Ga2AlPTe3 (Cm)

This crystal was modelled from Ga2AlAsSe3 (Cm; itself a constructed crystal) by replacing As by P, then replacing Se by Te.

Method
We optimised the atoms and lattice with plane-wave r2SCAN in VASP, keeping the symmetry. We then ran the hybrid HSE06 (VASP) on the result. For comparison we relaxed it with PBEsol (Quantum ESPRESSO) and the machine-learned potential MACE-MPA-0.

Computing times, on virtual CPUs of a shared Intel Xeon server
Method | k-points | One run
r2SCAN (VASP) | 10×10×5 | not given
PBEsol (Quantum ESPRESSO) | 10×10×5 | 3.3 min on 16 CPUs
MS2 (GPAW) | 10×10×5 | not given
M06-2X (VASP) | 5×5×3 | not given
HSE06 (VASP) | 5×5×3 | not given
MACE-MPA-0 | n/a | under 1 s on 1 CPU
One run is the wall time to compute the 7-atom cell from scratch, at fixed geometry with those k-points, plus any analysis of its bands, orbitals and charges, which differs between methods.

Spin-orbit coupling is left out of the properties listed below, though the crystal holds Te. The formation energy's elemental references include orthorhombic P.

Structure
The crystal is monoclinic (Cm). Its primitive cell in extended XYZ format, in Å:
7
Lattice="6.7887 -2.034 -0.0068 6.7887 2.034 -0.0068 -1.1141 0 7.0823" pbc="T T T"
Al 9.994 0 1.619
Ga 0.088 0 0.129
Ga 6.399 0 3.325
P 7.613 0 1.268
Te 10.098 0 6.478
Te 3.761 0 3.237
Te 0.394 0 4.856

Al has 1 P at 2.41 and 3 Te at 2.53 to 2.65 Å.

Properties
Band gap (eV): r2SCAN gives 0.00, HSE06 gives 0.42, PBEsol gives 0.00
Formation energy (eV/atom): r2SCAN gives −0.440, PBEsol gives −0.311, MACE-MPA-0 gives −0.386
Volume per atom (Å³): r2SCAN gives 27.94, PBEsol gives 27.00, MACE-MPA-0 gives 28.75
Bulk modulus (GPa): MACE-MPA-0 gives 40
Highest TO phonon at Γ (cm⁻¹): MACE-MPA-0 gives 350

It has no band gap in r2SCAN. TM in the program VASP has no result, as its relaxation didn't settle in 14 steps.

Stability
At 0 K, PBEsol in the program VASP finds no imaginary vibration at the zone centre, though MACE-MPA-0 finds a vibration that is very soft or unstable.